Relaxed structures: P42/mnm MgSb2O6(001) on P42/mnm Bi2MgO6(100)

2 cells of MgSb2O6(001) on 1 of Bi2MgO6(100), with [100] along [010]; the film is strained by +5.0% and +3.8% in the plane and −2.2% along its normal. The learned potential PET-MAD placed the film on the substrate, for up to three pairs of terminations. DFT then relaxed up to 6 Å on each side of the interface, with the rest of the substrate held and the rest of the film rigid, and the same atoms of each slab alone.

The interface (20 Bi, 18 Mg, 108 O and 16 Sb atoms), relaxed in r2SCAN+rVV10:
162
Lattice="4.826 0 0 0 9.7636 0 0 0 56" pbc="T T F"
O 0.417 8.367 6.839
O 4.295 9.166 7.2
O 2.982 6.194 7.401
Bi 2.434 7.954 8.262
Bi 2.457 1.627 8.384
Mg 2.328 4.993 8.793
O 1.436 3.274 9.176
O 1.54 9.762 9.256
O 1.403 6.548 9.442
O 3.96 1.64 9.825
O 3.925 4.832 9.889
O 3.859 8.112 9.854
Mg 0.007 9.736 10.779
Bi 0.037 3.242 10.876
Bi 4.788 6.547 10.894
O 0.978 1.598 11.699
O 0.997 4.881 11.749
O 0.891 8.175 11.808
O 3.352 0.003 12.278
O 3.339 3.256 12.302
O 3.304 6.475 12.327
Bi 2.413 1.628 13.271
Mg 2.413 4.882 13.271
Bi 2.413 8.135 13.271
O 1.458 0 14.226
O 1.486 3.273 14.198
O 1.486 6.491 14.198
O 3.871 4.882 14.73
O 3.899 1.609 14.758
O 3.899 8.155 14.758
Mg 0 0 15.684
Bi 0 3.253 15.684
Bi 0 6.51 15.684
O 0.927 1.609 16.611
O 0.955 4.882 16.639
O 0.927 8.155 16.611
O 3.368 0 17.143
O 3.34 3.273 17.171
O 3.34 6.491 17.171
Bi 2.413 1.628 18.098
Mg 2.413 4.882 18.098
Bi 2.413 8.135 18.098
O 1.486 3.273 19.024
O 1.486 6.491 19.024
O 1.458 0 19.052
O 3.899 1.609 19.584
O 3.871 4.882 19.556
O 3.899 8.155 19.584
Mg 0 0 20.51
Bi 0 3.253 20.51
Bi 0 6.51 20.51
O 0.927 1.609 21.437
O 0.927 8.155 21.437
O 0.955 4.882 21.465
O 3.368 0 21.969
O 3.34 3.273 21.997
O 3.34 6.491 21.997
Bi 2.413 1.628 22.923
Mg 2.413 4.882 22.923
Bi 2.413 8.135 22.923
O 1.458 0 23.878
O 1.486 3.273 23.85
O 1.486 6.491 23.85
O 3.899 1.609 24.41
O 3.871 4.882 24.382
O 3.899 8.155 24.41
Mg 0 0 25.336
Bi 0 3.253 25.336
Bi 0 6.51 25.336
O 0.97 8.16 26.157
O 0.95 1.633 26.282
O 0.97 4.893 26.272
O 3.397 0.036 26.809
O 3.324 3.265 26.826
O 3.448 6.533 26.93
Bi 2.402 8.195 27.654
Bi 2.395 1.647 27.829
Mg 2.423 4.887 27.76
O 1.433 6.589 28.533
O 1.369 9.698 28.613
O 1.457 3.325 28.712
O 3.929 1.563 29.223
O 4.001 4.815 29.169
O 3.706 8.211 29.422
Bi 4.727 6.538 29.958
Bi 0.082 3.146 30.291
Mg 4.703 9.755 30.329
O 1.229 1.358 30.721
O 1.319 5.47 30.961
O 3.155 3.348 31.309
O 0.912 8.107 31.379
O 3.759 6.221 31.84
O 3.595 0.471 32.059
Sb 2.277 1.885 32.276
O 0.796 3.279 32.308
Sb 1.997 6.781 32.262
Mg 4.535 4.247 33.658
Mg 4.386 9.41 33.684
O 1.241 0.953 33.769
O 1.151 5.874 33.77
O 2.816 7.823 33.762
O 3.051 2.79 33.895
O 3.502 0.455 35.338
Sb 2.043 1.913 35.326
O 0.619 3.398 35.323
O 3.503 5.351 35.263
Sb 2.033 6.825 35.315
O 0.548 8.265 35.275
O 1.078 0.942 36.744
Sb 4.44 4.361 36.729
O 1.067 5.845 36.725
O 2.997 7.776 36.738
Sb 4.458 9.239 36.741
O 3.012 2.891 36.755
O 3.535 0.369 38.282
Mg 2.038 1.922 38.282
O 0.545 3.475 38.282
O 3.535 5.251 38.282
Mg 2.038 6.804 38.282
O 0.545 8.357 38.282
O 1.067 0.964 39.836
O 3.017 2.873 39.834
Sb 4.453 4.362 39.822
O 1.067 5.846 39.836
O 3.017 7.755 39.834
Sb 4.453 9.244 39.822
O 3.477 0.434 41.255
Sb 2.041 1.922 41.269
O 0.601 3.407 41.256
O 3.477 5.316 41.255
Sb 2.041 6.804 41.269
O 0.601 8.289 41.256
O 1.122 1.034 42.808
O 2.957 2.809 42.809
Mg 4.453 4.362 42.809
O 1.122 5.916 42.808
O 2.957 7.691 42.809
Mg 4.453 9.244 42.809
O 3.478 0.443 44.335
O 0.601 3.402 44.336
O 3.478 5.325 44.335
O 0.601 8.284 44.336
Sb 2.039 1.922 44.37
Sb 2.039 6.804 44.37
Sb 4.451 4.364 45.742
Sb 4.451 9.245 45.742
O 1.067 0.958 45.809
O 3.01 2.886 45.81
O 1.067 5.84 45.809
O 3.01 7.768 45.81
O 3.511 0.419 47.259
O 0.566 3.43 47.26
O 3.511 5.301 47.259
O 0.566 8.311 47.26
Mg 2.034 1.921 47.565
Mg 2.034 6.803 47.565
Sb 4.454 4.37 48.715
Sb 4.454 9.252 48.715
O 0.91 0.782 49.128
O 3.175 3.081 49.142
O 0.91 5.663 49.128
O 3.175 7.963 49.142

The strained slab of P42/mnm MgSb2O6(001) alone (8 Mg, 48 O and 16 Sb atoms), relaxed in r2SCAN+rVV10:
72
Lattice="4.826 0 0 0 9.7636 0 0 0 30.24" pbc="T T F"
O 3.299 0.619 6.511
O 0.76 3.181 6.51
O 3.298 5.501 6.511
O 0.76 8.063 6.509
Sb 2.029 1.901 6.95
Sb 2.029 6.783 6.949
Mg 4.442 4.343 8.11
Mg 4.442 9.224 8.11
O 1.093 0.97 8.403
O 2.966 2.834 8.402
O 1.093 5.851 8.402
O 2.966 7.715 8.402
O 3.471 0.428 9.863
Sb 2.03 1.902 9.927
O 0.589 3.376 9.863
O 3.47 5.31 9.863
Sb 2.03 6.784 9.927
O 0.589 8.258 9.863
O 1.054 0.938 11.325
O 3.006 2.867 11.325
Sb 4.443 4.343 11.298
O 1.054 5.819 11.325
O 3.006 7.749 11.325
Sb 4.443 9.225 11.298
O 3.525 0.35 12.854
Mg 2.029 1.903 12.853
O 0.536 3.456 12.854
O 3.525 5.232 12.854
Mg 2.029 6.785 12.853
O 0.536 8.338 12.854
O 1.057 0.945 14.408
O 3.007 2.854 14.405
Sb 4.443 4.343 14.393
O 1.057 5.827 14.408
O 3.007 7.736 14.405
Sb 4.443 9.225 14.393
O 3.467 0.415 15.827
Sb 2.031 1.903 15.841
O 0.592 3.388 15.827
O 3.467 5.297 15.827
Sb 2.031 6.785 15.841
O 0.592 8.27 15.827
O 1.112 1.015 17.38
O 2.948 2.79 17.381
Mg 4.443 4.343 17.381
O 1.112 5.897 17.38
O 2.948 7.672 17.381
Mg 4.443 9.225 17.381
O 3.468 0.424 18.907
Sb 2.029 1.903 18.941
O 0.591 3.383 18.907
O 3.468 5.306 18.907
Sb 2.029 6.785 18.941
O 0.591 8.265 18.907
Sb 4.441 4.345 20.313
Sb 4.441 9.226 20.313
O 1.058 0.939 20.381
O 3.001 2.867 20.381
O 1.058 5.821 20.381
O 3.001 7.749 20.381
O 3.502 0.4 21.83
O 0.556 3.411 21.832
O 3.502 5.282 21.83
O 0.556 8.292 21.832
Mg 2.024 1.902 22.136
Mg 2.024 6.784 22.136
Sb 4.444 4.351 23.287
Sb 4.444 9.233 23.287
O 0.9 0.763 23.699
O 3.165 3.062 23.713
O 0.9 5.644 23.699
O 3.165 7.944 23.713

The interface (20 Bi, 18 Mg, 108 O and 16 Sb atoms), relaxed in r2SCAN+rVV10:
162
Lattice="4.826 0 0 0 9.7636 0 0 0 56" pbc="T T F"
O 3.228 0.003 7.096
O 3.101 3.218 7.125
O 3.107 6.549 7.125
Bi 2.489 1.655 8.176
Mg 2.482 4.885 8.159
Bi 2.491 8.113 8.175
O 1.325 0 8.95
O 1.348 3.26 9.029
O 1.346 6.506 9.026
O 3.851 1.59 9.716
O 3.821 4.882 9.674
O 3.849 8.175 9.719
Mg 0.003 0 10.61
Bi 4.823 3.255 10.611
Bi 4.823 6.511 10.608
O 0.953 1.609 11.501
O 0.958 4.883 11.547
O 0.952 8.155 11.503
O 3.371 0 12.078
O 3.345 3.265 12.089
O 3.345 6.498 12.089
Bi 2.413 1.628 13.021
Mg 2.413 4.882 13.021
Bi 2.413 8.135 13.021
O 1.486 3.273 13.947
O 1.486 6.491 13.947
O 1.458 0 13.975
O 3.899 1.609 14.507
O 3.871 4.882 14.479
O 3.899 8.155 14.507
Mg 0 0 15.434
Bi 0 3.253 15.434
Bi 0 6.51 15.434
O 0.927 1.609 16.36
O 0.955 4.882 16.388
O 0.927 8.155 16.36
O 3.368 0 16.892
O 3.34 3.273 16.92
O 3.34 6.491 16.92
Bi 2.413 1.628 17.847
Mg 2.413 4.882 17.847
Bi 2.413 8.135 17.847
O 1.458 0 18.801
O 1.486 3.273 18.773
O 1.486 6.491 18.773
O 3.899 1.609 19.333
O 3.871 4.882 19.305
O 3.899 8.155 19.333
Mg 0 0 20.26
Bi 0 3.253 20.26
Bi 0 6.51 20.26
O 0.927 1.609 21.186
O 0.955 4.882 21.214
O 0.927 8.155 21.186
O 3.368 0 21.718
O 3.34 3.273 21.746
O 3.34 6.491 21.746
Bi 2.413 1.628 22.673
Mg 2.413 4.882 22.673
Bi 2.413 8.135 22.673
O 1.458 0 23.627
O 1.486 3.273 23.599
O 1.486 6.491 23.599
O 3.871 4.882 24.131
O 3.899 1.609 24.159
O 3.899 8.155 24.159
Mg 0 0 25.086
Bi 0 3.253 25.086
Bi 0 6.51 25.086
O 0.975 1.631 25.95
O 0.977 8.12 25.938
O 0.946 4.89 26.063
O 3.345 3.284 26.595
O 3.464 9.716 26.598
O 3.378 6.507 26.67
Bi 2.435 1.602 27.455
Bi 2.384 8.131 27.489
Mg 2.387 4.906 27.595
O 1.31 9.745 28.162
O 1.483 3.207 28.424
O 1.355 6.621 28.472
O 4.047 1.575 28.843
O 3.934 4.929 29.006
O 3.649 8.118 29.385
Bi 0.025 3.22 29.91
Mg 4.438 0.065 30.021
Bi 4.774 6.515 30.085
O 1.29 4.972 30.503
O 1.42 0.299 30.575
O 3.07 2.97 30.851
O 0.844 7.554 31.737
O 3.647 5.721 31.816
O 3.779 0.29 31.882
O 0.752 2.879 31.887
Sb 2.279 4.245 32.05
Sb 2.087 9.173 32.055
Mg 4.523 1.681 33.291
Mg 4.575 6.645 33.413
O 1.312 5.145 33.522
O 2.929 8.068 33.518
O 1.234 0.254 33.586
O 3.102 3.287 33.57
O 3.597 0.755 35.031
O 0.707 2.71 35.03
O 3.616 5.643 35.045
O 0.667 7.607 35.044
Sb 2.151 4.172 35.073
Sb 2.147 9.05 35.077
O 1.178 0.258 36.487
Sb 4.565 1.736 36.462
O 3.123 3.208 36.488
O 1.189 5.153 36.48
Sb 4.56 6.614 36.479
O 3.107 8.079 36.487
O 3.645 0.846 38.022
O 0.655 2.622 38.022
Mg 2.148 4.175 38.022
O 3.645 5.728 38.022
O 0.655 7.503 38.022
Mg 2.148 9.057 38.022
O 1.177 0.251 39.576
Sb 4.562 1.735 39.562
O 3.127 3.224 39.574
O 1.177 5.133 39.576
Sb 4.562 6.617 39.562
O 3.127 8.105 39.574
O 3.587 0.781 40.995
O 0.711 2.69 40.996
Sb 2.15 4.175 41.009
O 3.587 5.663 40.995
O 0.711 7.572 40.996
Sb 2.15 9.057 41.009
O 1.231 0.181 42.548
Mg 4.562 1.735 42.55
O 3.067 3.288 42.549
O 1.231 5.063 42.548
Mg 4.562 6.617 42.55
O 3.067 8.17 42.549
O 3.587 0.772 44.075
O 0.71 2.695 44.076
Sb 2.149 4.175 44.11
O 3.587 5.654 44.075
O 0.71 7.577 44.076
Sb 2.149 9.057 44.11
O 1.177 0.257 45.549
Sb 4.56 1.734 45.482
O 3.12 3.211 45.55
O 1.177 5.139 45.549
Sb 4.56 6.615 45.482
O 3.12 8.092 45.55
O 3.621 0.796 46.999
O 0.675 2.667 47
O 3.621 5.678 46.999
O 0.675 7.549 47
Mg 2.143 4.176 47.304
Mg 2.143 9.058 47.304
Sb 4.564 1.727 48.455
Sb 4.564 6.609 48.455
O 1.02 0.434 48.868
O 3.284 3.016 48.882
O 1.02 5.316 48.868
O 3.284 7.898 48.882
